Relaxed structures: P-3m1 MgCl2(0001) on R-3m Al4C3(0001)

7 cells of MgCl2(0001) on 9 of Al4C3(0001), with [1-540] along [1-210]; the film is strained by +4.5% and +4.5% in the plane and −2.9% along its normal. The learned potential PET-MAD placed the film on the substrate, for up to three pairs of terminations. DFT then relaxed up to 6 Å on each side of the interface, with the rest of the substrate held and the rest of the film rigid, and the same atoms of each slab alone.

The interface (108 Al, 81 C, 56 Cl and 28 Mg atoms), relaxed in r2SCAN+rVV10:
273
Lattice="9.9913 0 0 -4.9956 8.6527 0 0 0 60.48" pbc="T T F"
Al -0.002 1.918 7.315
Al 3.329 1.918 7.315
Al 6.659 1.918 7.315
Al -1.667 4.802 7.315
Al 1.663 4.802 7.315
Al 4.994 4.802 7.315
Al -3.332 7.687 7.315
Al -0.002 7.687 7.315
Al 3.329 7.687 7.315
C 1.663 2.879 7.551
C 4.994 2.879 7.551
C 8.324 2.879 7.551
C -0.002 5.763 7.551
C 3.329 5.763 7.551
C 6.659 5.763 7.551
C -1.667 8.647 7.551
C 1.663 8.647 7.551
C 4.994 8.647 7.551
Al -1.663 2.881 9.493
Al 1.667 2.881 9.493
Al 4.997 2.881 9.493
Al -3.328 5.765 9.493
Al 0.002 5.765 9.493
Al 3.332 5.765 9.493
Al -4.994 8.649 9.493
Al -1.663 8.649 9.493
Al 1.667 8.649 9.493
C 0 1.919 10.5
C 3.33 1.919 10.5
C 6.661 1.919 10.5
C -1.665 4.804 10.5
C 1.665 4.804 10.5
C 4.996 4.804 10.5
C -3.33 7.688 10.5
C 0 7.688 10.5
C 3.33 7.688 10.5
Al 1.667 0.957 11.481
Al 4.997 0.957 11.481
Al 8.327 0.957 11.481
Al 0.001 3.841 11.481
Al 3.332 3.841 11.481
Al 6.662 3.841 11.481
Al -1.664 6.725 11.481
Al 1.666 6.725 11.481
Al 4.997 6.725 11.481
C 1.665 0.961 13.39
C 4.996 0.961 13.39
C 8.326 0.961 13.39
C 0 3.846 13.39
C 3.33 3.846 13.39
C 6.661 3.846 13.39
C -1.665 6.73 13.39
C 1.665 6.73 13.39
C 4.996 6.73 13.39
Al 0 1.923 13.728
Al 3.33 1.923 13.728
Al 6.661 1.923 13.728
Al -1.665 4.807 13.728
Al 1.665 4.807 13.728
Al 4.996 4.807 13.728
Al -3.33 7.691 13.728
Al 0 7.691 13.728
Al 3.33 7.691 13.728
Al 1.665 0.961 15.546
Al 4.996 0.961 15.546
Al 8.326 0.961 15.546
Al 0 3.846 15.546
Al 3.33 3.846 15.546
Al 6.661 3.846 15.546
Al -1.665 6.73 15.546
Al 1.665 6.73 15.546
Al 4.996 6.73 15.546
C 0 1.923 15.883
C 3.33 1.923 15.883
C 6.661 1.923 15.883
C -1.665 4.807 15.883
C 1.665 4.807 15.883
C 4.996 4.807 15.883
C -3.33 7.691 15.883
C 0 7.691 15.883
C 3.33 7.691 15.883
Al 0 1.923 17.796
Al 3.33 1.923 17.796
Al 6.661 1.923 17.796
Al -1.665 4.807 17.796
Al 1.665 4.807 17.796
Al 4.996 4.807 17.796
Al -3.33 7.691 17.796
Al 0 7.691 17.796
Al 3.33 7.691 17.796
C 1.665 0.961 18.787
C 4.996 0.961 18.787
C 8.326 0.961 18.787
C 0 3.846 18.787
C 3.33 3.846 18.787
C 6.661 3.846 18.787
C -1.665 6.73 18.787
C 1.665 6.73 18.787
C 4.996 6.73 18.787
Al 0 0 19.778
Al 3.33 0 19.778
Al 6.661 0 19.778
Al -1.665 2.884 19.778
Al 1.665 2.884 19.778
Al 4.996 2.884 19.778
Al -3.33 5.769 19.778
Al 0 5.769 19.778
Al 3.33 5.769 19.778
C 0 0 21.69
C 3.33 0 21.69
C 6.661 0 21.69
C -1.665 2.884 21.69
C 1.665 2.884 21.69
C 4.996 2.884 21.69
C -3.33 5.769 21.69
C 0 5.769 21.69
C 3.33 5.769 21.69
Al 1.665 0.961 22.027
Al 4.996 0.961 22.027
Al 8.326 0.961 22.027
Al 0 3.846 22.027
Al 3.33 3.846 22.027
Al 6.661 3.846 22.027
Al -1.665 6.73 22.027
Al 1.665 6.73 22.027
Al 4.996 6.73 22.027
Al 0 0 23.846
Al 3.33 0 23.846
Al 6.661 0 23.846
Al -1.665 2.884 23.846
Al 1.665 2.884 23.846
Al 4.996 2.884 23.846
Al -3.33 5.769 23.846
Al 0 5.769 23.846
Al 3.33 5.769 23.846
C 1.665 0.961 24.183
C 4.996 0.961 24.183
C 8.326 0.961 24.183
C 0 3.846 24.183
C 3.33 3.846 24.183
C 6.661 3.846 24.183
C -1.665 6.73 24.183
C 1.665 6.73 24.183
C 4.996 6.73 24.183
Al 1.667 0.964 26.095
Al 4.994 0.962 26.095
Al 8.325 0.963 26.095
Al 0.001 3.845 26.094
Al 3.331 3.845 26.095
Al 6.659 3.846 26.094
Al -1.664 6.732 26.094
Al 1.666 6.729 26.095
Al 4.997 6.732 26.095
C 0.001 0.001 27.085
C 3.333 0.002 27.085
C 6.661 0.001 27.085
C 1.666 2.883 27.086
C 4.994 2.886 27.084
C 8.325 2.884 27.082
C -3.33 5.771 27.081
C 0.002 5.768 27.082
C 3.33 5.769 27.085
Al 0 1.922 28.086
Al 3.33 1.925 28.093
Al 6.655 1.926 28.085
Al -1.665 4.807 28.074
Al 1.666 4.802 28.087
Al 4.995 4.811 28.084
Al -3.324 7.697 28.084
Al 0.003 7.691 28.085
Al 3.331 7.693 28.088
C -0.003 1.921 30.024
C 3.332 1.925 30.033
C 6.655 1.927 30.022
C -1.665 4.806 30.006
C 1.666 4.802 30.024
C 4.997 4.815 30.02
C -3.323 7.695 30.021
C 0.005 7.689 30.022
C 3.332 7.693 30.027
Al 6.663 0.003 30.246
Al 8.323 2.885 30.235
Al -3.326 5.772 30.232
Al 0 5.766 30.236
Al 3.328 5.77 30.247
Al -4.992 8.651 30.248
Al 3.338 0.001 30.256
Al 1.662 2.881 30.262
Al 4.994 2.893 30.255
Cl 7.688 1.22 33.562
Cl 1.264 2.469 33.55
Cl 4.834 3.679 33.557
Cl -1.597 4.934 33.583
Cl 1.973 6.171 33.56
Cl 5.531 7.399 33.563
Cl -0.897 8.637 33.554
Mg 1.971 0.398 34.865
Mg 5.539 1.633 34.866
Mg -0.882 2.872 34.879
Mg 2.687 4.105 34.864
Mg 6.254 5.34 34.883
Mg -0.171 6.578 34.879
Mg 3.399 7.814 34.865
Cl -0.163 0.815 36.18
Cl 3.397 2.045 36.179
Cl 6.965 3.276 36.188
Cl 0.553 4.517 36.186
Cl 4.112 5.748 36.181
Cl -2.314 6.998 36.188
Cl 1.253 8.228 36.179
Cl 7.687 1.226 39.227
Cl 1.264 2.462 39.227
Cl 4.832 3.698 39.227
Cl -1.591 4.934 39.227
Cl 1.978 6.17 39.227
Cl 5.546 7.407 39.227
Cl -0.877 8.643 39.227
Mg 1.978 0.402 40.532
Mg 5.546 1.638 40.532
Mg -0.877 2.874 40.532
Mg 2.691 4.11 40.532
Mg 6.26 5.346 40.532
Mg -0.163 6.582 40.532
Mg 3.405 7.819 40.532
Cl -0.165 0.814 41.838
Cl 3.404 2.05 41.838
Cl 6.972 3.286 41.838
Cl 0.549 4.522 41.838
Cl 4.117 5.758 41.838
Cl -2.306 6.994 41.838
Cl 1.263 8.23 41.838
Cl 7.687 1.226 44.904
Cl 1.264 2.462 44.904
Cl 4.832 3.698 44.904
Cl -1.591 4.934 44.904
Cl 1.978 6.17 44.904
Cl 5.546 7.407 44.904
Cl -0.877 8.643 44.904
Mg 1.978 0.402 46.21
Mg 5.546 1.638 46.21
Mg -0.877 2.874 46.21
Mg 2.691 4.11 46.21
Mg 6.26 5.346 46.21
Mg -0.163 6.582 46.21
Mg 3.405 7.819 46.21
Cl -0.165 0.814 47.516
Cl 3.404 2.05 47.516
Cl 6.972 3.286 47.516
Cl 0.549 4.522 47.516
Cl 4.117 5.758 47.516
Cl -2.306 6.994 47.516
Cl 1.263 8.23 47.516
Cl 7.682 1.22 50.591
Cl 1.259 2.456 50.591
Cl 4.828 3.692 50.591
Cl -1.595 4.928 50.591
Cl 1.973 6.165 50.591
Cl 5.541 7.401 50.591
Cl -0.882 8.637 50.591
Mg 1.971 0.396 51.897
Mg 5.539 1.632 51.897
Mg -0.884 2.868 51.897
Mg 2.685 4.104 51.897
Mg 6.253 5.34 51.897
Mg -0.17 6.576 51.897
Mg 3.398 7.812 51.897
Cl -0.168 0.81 53.213
Cl 3.401 2.046 53.213
Cl 6.969 3.282 53.213
Cl 0.546 4.518 53.213
Cl 4.114 5.754 53.213
Cl -2.309 6.99 53.213
Cl 1.26 8.226 53.213

The strained slab of P-3m1 MgCl2(0001) alone (56 Cl and 28 Mg atoms), relaxed in r2SCAN+rVV10:
84
Lattice="9.9913 0 0 -4.9956 8.6527 0 0 0 33.6" pbc="T T F"
Cl 4.128 0.008 6.964
Cl 7.696 1.244 6.964
Cl 1.273 2.482 6.965
Cl 4.841 3.716 6.966
Cl -1.581 4.953 6.965
Cl 1.988 6.189 6.964
Cl 5.556 7.425 6.966
Mg 1.987 0.424 8.28
Mg 5.555 1.658 8.278
Mg -0.87 2.894 8.278
Mg 2.7 4.131 8.279
Mg 6.268 5.367 8.279
Mg -0.155 6.603 8.278
Mg 3.413 7.839 8.278
Cl -0.153 0.834 9.585
Cl 3.414 2.068 9.584
Cl 6.982 3.305 9.585
Cl 0.56 4.541 9.584
Cl 4.13 5.777 9.584
Cl -2.293 7.013 9.585
Cl 1.275 8.249 9.586
Cl 4.134 0.006 12.65
Cl 7.703 1.242 12.65
Cl 1.28 2.478 12.65
Cl 4.848 3.715 12.65
Cl -1.575 4.951 12.65
Cl 1.993 6.187 12.65
Cl 5.562 7.423 12.65
Mg 1.993 0.418 13.955
Mg 5.562 1.654 13.955
Mg -0.861 2.89 13.955
Mg 2.707 4.127 13.955
Mg 6.275 5.363 13.955
Mg -0.148 6.599 13.955
Mg 3.421 7.835 13.955
Cl -0.149 0.83 15.261
Cl 3.419 2.066 15.261
Cl 6.988 3.302 15.261
Cl 0.565 4.538 15.261
Cl 4.133 5.774 15.261
Cl -2.29 7.011 15.261
Cl 1.278 8.247 15.261
Cl 4.134 0.006 18.328
Cl 7.703 1.242 18.328
Cl 1.28 2.478 18.328
Cl 4.848 3.715 18.328
Cl -1.575 4.951 18.328
Cl 1.993 6.187 18.328
Cl 5.562 7.423 18.328
Mg 1.993 0.418 19.633
Mg 5.562 1.654 19.633
Mg -0.861 2.89 19.633
Mg 2.707 4.127 19.633
Mg 6.275 5.363 19.633
Mg -0.148 6.599 19.633
Mg 3.421 7.835 19.633
Cl -0.149 0.83 20.939
Cl 3.419 2.066 20.939
Cl 6.988 3.302 20.939
Cl 0.565 4.538 20.939
Cl 4.133 5.774 20.939
Cl -2.29 7.011 20.939
Cl 1.278 8.247 20.939
Cl 4.13 0 24.014
Cl 7.698 1.236 24.014
Cl 1.275 2.472 24.014
Cl 4.843 3.709 24.014
Cl -1.579 4.945 24.014
Cl 1.989 6.181 24.014
Cl 5.557 7.417 24.014
Mg 1.987 0.412 25.32
Mg 5.555 1.648 25.32
Mg -0.868 2.884 25.32
Mg 2.701 4.12 25.32
Mg 6.269 5.356 25.32
Mg -0.154 6.593 25.32
Mg 3.414 7.829 25.32
Cl -0.152 0.826 26.636
Cl 3.417 2.062 26.636
Cl 6.985 3.298 26.636
Cl 0.562 4.534 26.636
Cl 4.13 5.771 26.636
Cl -2.293 7.007 26.636
Cl 1.275 8.243 26.636
